Relaxed structures: P42/mnm MoO2(100) on I4/mmm ZrAl3(001)

6 cells of MoO2(100) on 5 of ZrAl3(001), with [01-1] along [1-10]; the film is strained by +2.2% and −2.1% in the plane and +0.1% along its normal. The learned potential PET-MAD placed the film on the substrate, for up to three pairs of terminations. DFT then relaxed up to 6 Å on each side of the interface, with the rest of the substrate held and the rest of the film rigid, and the same atoms of each slab alone.

The interface (60 Al, 30 Mo, 60 O and 20 Zr atoms), relaxed in r2SCAN+rVV10:
170
Lattice="3.994 3.994 0 -11.9819 7.988 0 0 0 43.2" pbc="T T F"
Al -2 1.998 7.444
Al 1.994 1.998 7.444
Al -5.994 5.992 7.444
Al -2 5.992 7.444
Al -5.994 9.986 7.444
Zr -3.995 3.992 7.616
Zr -0.002 3.992 7.616
Zr 3.992 3.992 7.616
Zr -7.989 7.986 7.616
Zr -3.996 7.986 7.616
Al 0 1.996 9.571
Al -5.99 3.995 9.571
Al -1.996 3.995 9.571
Al 1.998 3.995 9.571
Al -7.988 5.99 9.571
Al -3.994 5.99 9.571
Al 0 5.99 9.571
Al -9.984 7.989 9.571
Al -5.99 7.989 9.571
Al -7.988 9.984 9.571
Zr -3.99 3.992 11.587
Zr 0.004 3.992 11.587
Zr -11.978 7.986 11.587
Zr -7.984 7.986 11.587
Zr -3.99 7.986 11.587
Al -1.994 1.995 11.756
Al -5.988 5.989 11.756
Al -1.994 5.989 11.756
Al -9.982 9.983 11.756
Al -5.988 9.983 11.756
Al 0 1.997 13.846
Al -5.991 3.994 13.846
Al -1.997 3.994 13.846
Al 1.997 3.994 13.846
Al -7.988 5.991 13.846
Al -3.994 5.991 13.846
Al 0 5.991 13.846
Al -9.985 7.988 13.846
Al -5.991 7.988 13.846
Al -7.988 9.985 13.846
Al 0 0 15.987
Al -3.994 3.994 15.987
Al 0 3.994 15.987
Al -7.988 7.988 15.987
Al -3.994 7.988 15.987
Zr -1.997 1.997 16.099
Zr 1.997 1.997 16.099
Zr -5.991 5.991 16.099
Zr -1.997 5.991 16.099
Zr -5.991 9.985 16.099
Al 0.003 2.003 18.13
Al -5.989 4.005 18.134
Al -1.989 4.011 18.138
Al 1.979 3.99 18.131
Al -7.984 5.977 18.147
Al -3.989 6.005 18.146
Al 0.005 6.012 18.133
Al -9.957 7.992 18.13
Al -7.98 9.991 18.126
Al -5.989 7.994 18.154
Zr -1.996 2.007 20.139
Al -7.985 11.978 20.084
Zr 1.982 2.002 20.193
Al -3.959 4.015 20.239
Zr -5.984 5.983 20.188
Zr -1.975 6.038 20.187
Al -7.974 8.014 20.182
Zr -5.971 10.001 20.206
Al 0.017 3.987 20.298
Al -4.012 8.006 20.33
Al -1.97 4.09 22.226
Al 2.509 3.956 22.345
Al -4.101 5.948 22.332
Al 0.093 5.904 22.288
Al -7.778 6.353 22.327
Al -2.045 8.007 22.346
Al -10.32 8.063 22.297
Al -7.925 9.766 22.268
Al 0.114 2.454 22.814
Al -5.773 8.307 22.889
O -3.243 4.763 23.5
O -4.473 7.178 23.652
O -4.812 9.764 23.738
O 1.555 3.281 23.794
O 0.833 5.966 23.895
O -9.886 8.466 23.951
Mo -8.159 7.742 24.7
Mo -1.56 1.053 24.792
Mo -2.771 6.384 24.811
Mo -3.426 8.667 24.839
Mo -8.88 10.044 24.821
Mo -2.115 3.373 24.85
O -6.753 6.378 25.639
O -1.411 5.132 25.68
O -7.344 9.227 25.725
O -8.154 11.743 25.667
O -0.696 2.524 25.838
O -1.997 7.839 25.856
O -4.017 5.815 26.111
O 1.305 4.509 26.229
O -9.299 7.163 26.181
O -4.845 8.399 26.189
O -3.464 3.135 26.29
O -10.178 9.759 26.276
Mo -0.124 5.42 27.234
Mo -5.455 6.732 27.179
Mo -10.779 8.048 27.185
Mo -6.11 9.671 27.213
Mo 0.538 3.013 27.27
Mo -4.752 4.356 27.267
O -0.118 1.253 28.209
O -1.439 6.609 28.231
O -6.777 7.918 28.182
O -0.877 3.925 28.305
O -6.191 5.253 28.297
O -7.535 10.548 28.278
O -4.162 7.218 28.616
O -9.509 8.538 28.641
O -2.846 1.898 28.657
O 1.819 3.279 28.678
O -3.483 4.62 28.672
O -8.826 5.937 28.653
Mo -2.131 3.532 29.679
Mo 2.529 4.863 29.679
Mo -2.796 6.194 29.679
Mo -8.121 7.526 29.679
Mo -3.462 8.857 29.679
Mo -8.787 10.188 29.679
O -0.781 2.469 30.756
O -1.447 5.131 30.756
O -6.772 6.463 30.756
O -2.113 7.794 30.756
O -7.438 9.125 30.756
O -8.104 11.788 30.756
O -3.432 3.125 31.11
O 1.227 4.457 31.11
O -4.098 5.788 31.11
O -9.423 7.119 31.11
O -4.764 8.451 31.11
O -10.089 9.782 31.11
Mo 0.516 2.853 32.102
Mo -4.809 4.184 32.102
Mo -0.149 5.515 32.102
Mo -5.475 6.847 32.102
Mo -10.8 8.178 32.102
Mo -6.14 9.509 32.102
O -0.171 1.255 33.245
O -0.836 3.917 33.245
O -6.162 5.249 33.245
O -1.502 6.58 33.245
O -6.827 7.911 33.245
O -7.493 10.574 33.245
O 1.747 3.242 33.682
O -3.578 4.574 33.682
O 1.081 5.905 33.682
O -4.244 7.236 33.682
O -9.569 8.568 33.682
O -4.91 9.899 33.682
Mo -2.12 3.536 34.525
Mo 2.54 4.867 34.525
Mo -2.786 6.198 34.525
Mo -8.111 7.53 34.525
Mo -3.451 8.861 34.525
Mo -8.777 10.192 34.525
O -1.59 2.253 35.841
O 3.069 3.584 35.841
O -2.256 4.915 35.841
O -7.582 6.247 35.841
O -2.922 7.578 35.841
O -8.247 8.909 35.841

The strained slab of P42/mnm MoO2(100) alone (30 Mo and 60 O atoms), relaxed in r2SCAN+rVV10:
90
Lattice="3.994 3.994 0 -11.9819 7.988 0 0 0 25.6" pbc="T T F"
O -2.024 2.227 6.715
O 2.617 3.502 6.721
O -2.709 4.833 6.721
O -8.035 6.165 6.722
O -3.354 7.552 6.714
O -8.68 8.883 6.714
Mo -1.318 0.957 7.994
Mo -2.649 6.282 7.994
Mo -7.975 7.614 7.994
Mo -2.083 3.592 8.058
Mo -3.414 8.917 8.058
Mo -8.739 10.249 8.058
O -0.491 2.639 8.721
O -5.817 3.971 8.721
O -1.138 5.21 8.712
O -6.464 6.542 8.712
O -11.789 7.873 8.712
O -7.148 9.296 8.721
O 1.469 4.591 9.322
O -3.856 5.922 9.322
O -9.181 7.254 9.322
O -3.353 3.21 9.382
O -4.684 8.535 9.382
O -10.01 9.867 9.382
Mo 0.61 3.095 10.403
Mo -4.716 4.427 10.403
Mo 0.002 5.469 10.405
Mo -5.324 6.8 10.405
Mo -10.649 8.131 10.405
Mo -6.047 9.752 10.403
O -0.051 1.345 11.322
O -1.383 6.67 11.322
O -6.708 8.001 11.322
O -0.82 3.983 11.42
O -6.145 5.314 11.42
O -7.477 10.639 11.42
O -2.766 1.966 11.804
O 1.889 3.345 11.81
O -3.436 4.677 11.81
O -8.761 6.008 11.81
O -4.098 7.291 11.803
O -9.423 8.622 11.804
Mo -1.388 0.936 12.843
Mo -2.054 3.598 12.843
Mo -7.379 4.93 12.843
Mo -2.72 6.261 12.843
Mo -8.045 7.592 12.843
Mo -8.711 10.255 12.843
O -0.705 2.535 13.921
O -1.37 5.198 13.921
O -6.696 6.529 13.921
O -2.036 7.86 13.921
O -7.361 9.192 13.921
O -8.027 11.854 13.921
O -3.356 3.192 14.274
O 1.304 4.523 14.274
O -4.022 5.854 14.274
O -9.347 7.186 14.274
O -4.687 8.517 14.274
O -10.012 9.848 14.274
Mo 0.593 2.919 15.266
Mo -4.732 4.251 15.266
Mo -0.073 5.582 15.266
Mo -5.398 6.913 15.266
Mo -10.723 8.245 15.266
Mo -6.064 9.576 15.266
O -0.094 1.321 16.409
O -0.76 3.984 16.409
O -6.085 5.315 16.409
O -1.425 6.647 16.409
O -6.751 7.978 16.409
O -7.416 10.641 16.409
O -2.836 1.978 16.846
O 1.824 3.309 16.846
O -3.502 4.64 16.846
O -8.827 5.971 16.846
O -4.167 7.303 16.846
O -9.493 8.634 16.846
Mo -1.378 0.94 17.69
Mo -2.043 3.602 17.69
Mo -7.369 4.934 17.69
Mo -2.709 6.265 17.69
Mo -8.034 7.596 17.69
Mo -8.7 10.259 17.69
O -1.514 2.319 19.005
O 3.146 3.651 19.005
O -2.18 4.982 19.005
O -7.505 6.313 19.005
O -2.845 7.644 19.005
O -8.171 8.976 19.005

The interface (60 Al, 30 Mo, 60 O and 20 Zr atoms), relaxed in r2SCAN+rVV10:
170
Lattice="3.994 3.994 0 -11.9819 7.988 0 0 0 43.2" pbc="T T F"
Al -0.006 1.996 7.422
Al -2 3.993 7.423
Al 1.994 3.993 7.423
Al -7.994 5.99 7.422
Al -4 5.99 7.422
Al -0.006 5.99 7.422
Al -9.988 7.987 7.423
Al -5.994 7.987 7.423
Al -2 7.987 7.423
Al -7.994 9.984 7.422
Al -3.999 3.994 9.527
Al -0.005 3.994 9.527
Al 3.989 3.994 9.527
Al -7.993 7.988 9.527
Al -3.999 7.988 9.527
Zr -2.001 1.996 9.622
Zr 1.993 1.996 9.622
Zr -5.995 5.99 9.622
Zr -2.001 5.99 9.622
Zr -5.995 9.984 9.622
Al -0.004 1.996 11.657
Al -2.001 3.994 11.656
Al 1.994 3.994 11.656
Al -7.991 5.99 11.657
Al -3.998 5.99 11.657
Al -0.003 5.99 11.657
Al -9.989 7.988 11.656
Al -5.995 7.988 11.656
Al -2 7.988 11.656
Al -7.992 9.985 11.657
Zr -1.997 1.997 13.675
Zr 1.997 1.997 13.675
Zr -5.991 5.991 13.675
Zr -1.997 5.991 13.675
Zr -5.991 9.985 13.675
Al 0 0 13.787
Al -3.994 3.994 13.787
Al 0 3.994 13.787
Al -7.988 7.988 13.787
Al -3.994 7.988 13.787
Al 0 1.997 15.928
Al -5.991 3.994 15.928
Al -1.997 3.994 15.928
Al 1.997 3.994 15.928
Al -7.988 5.991 15.928
Al -3.994 5.991 15.928
Al 0 5.991 15.928
Al -9.985 7.988 15.928
Al -5.991 7.988 15.928
Al -7.988 9.985 15.928
Al -5.98 9.993 18.038
Al -1.984 2.032 18.091
Al 1.988 1.992 18.086
Zr -3.963 4.016 18.134
Al -5.99 5.967 18.069
Al -1.97 6.01 18.087
Zr 0.036 4.017 18.155
Zr 3.963 3.999 18.185
Zr -7.969 8.006 18.202
Zr -4.006 7.956 18.176
Al -7.957 5.962 20.074
Al -10.089 7.944 20.15
Al 0.03 2.051 20.24
Al -5.879 3.939 20.179
Al -1.972 4.001 20.164
Al 1.983 4.081 20.235
Al -4.041 5.949 20.35
Al 0.021 6.067 20.266
Al -8.063 9.97 20.279
Al -5.973 8.002 20.379
Al 1.946 1.963 22.239
Al -1.888 2.272 22.223
Zr -8.323 7.705 22.163
Zr 3.924 3.972 22.342
Zr -3.662 8.252 22.258
Zr 0.148 4.144 22.418
Al -2.471 5.259 22.396
Al -6.432 9.611 22.843
Zr -4.733 3.334 22.911
Al -5.901 6.466 23.016
O 2.023 3.313 23.591
O 0.885 5.92 23.633
O -8.856 5.969 23.637
O -9.729 8.67 23.616
O -3.498 4.709 23.864
O -4.528 7.209 23.917
Mo -1.405 1.128 24.742
Mo -2.772 6.483 24.733
Mo -2.062 3.452 24.815
Mo -8.069 7.739 24.816
Mo -8.708 10.066 24.794
Mo -3.465 8.79 24.905
O -1.364 5.121 25.682
O -8.027 11.842 25.664
O -0.614 2.586 25.769
O -5.931 3.973 25.782
O -6.716 6.507 25.754
O -7.292 9.245 25.837
O 1.37 4.533 26.116
O -3.433 3.162 26.236
O -9.312 7.189 26.171
O -10.057 9.844 26.222
O -3.879 5.909 26.295
O -4.803 8.488 26.316
Mo 0.627 3.074 27.244
Mo -0.063 5.45 27.19
Mo -5.38 6.777 27.249
Mo -10.726 8.138 27.199
Mo -4.711 4.402 27.253
Mo -6.066 9.732 27.283
O -0.051 1.335 28.214
O -1.392 6.63 28.212
O -6.708 7.986 28.245
O -0.807 3.962 28.297
O -6.14 5.281 28.314
O -7.481 10.651 28.308
O -2.775 1.948 28.637
O -9.431 8.612 28.642
O 1.896 3.345 28.661
O -3.448 4.66 28.703
O -8.768 6.011 28.682
O -4.125 7.274 28.69
Mo -2.07 3.59 29.691
Mo 2.59 4.921 29.691
Mo -2.735 6.253 29.691
Mo -8.061 7.584 29.691
Mo -3.401 8.915 29.691
Mo -8.726 10.247 29.691
O -0.72 2.527 30.768
O -1.386 5.189 30.768
O -6.712 6.521 30.768
O -2.052 7.852 30.768
O -7.377 9.183 30.768
O -8.043 11.846 30.768
O -3.372 3.183 31.122
O 1.288 4.515 31.122
O -4.037 5.846 31.122
O -9.363 7.177 31.122
O -4.703 8.509 31.122
O -10.028 9.84 31.122
Mo 0.577 2.911 32.113
Mo -4.748 4.242 32.113
Mo -0.088 5.574 32.113
Mo -5.414 6.905 32.113
Mo -10.739 8.236 32.113
Mo -6.079 9.568 32.113
O -0.11 1.313 33.257
O -0.775 3.976 33.257
O -6.101 5.307 33.257
O -1.441 6.638 33.257
O -6.766 7.97 33.257
O -7.432 10.632 33.257
O -2.852 1.969 33.694
O 1.808 3.3 33.694
O -3.518 4.632 33.694
O -8.843 5.963 33.694
O -4.183 7.295 33.694
O -9.508 8.626 33.694
Mo -1.393 0.931 34.537
Mo -2.059 3.594 34.537
Mo -7.385 4.925 34.537
Mo -2.725 6.256 34.537
Mo -8.05 7.588 34.537
Mo -8.716 10.25 34.537
O -1.53 2.311 35.852
O 3.13 3.642 35.852
O -2.195 4.973 35.852
O -7.521 6.305 35.852
O -2.861 7.636 35.852
O -8.186 8.967 35.852
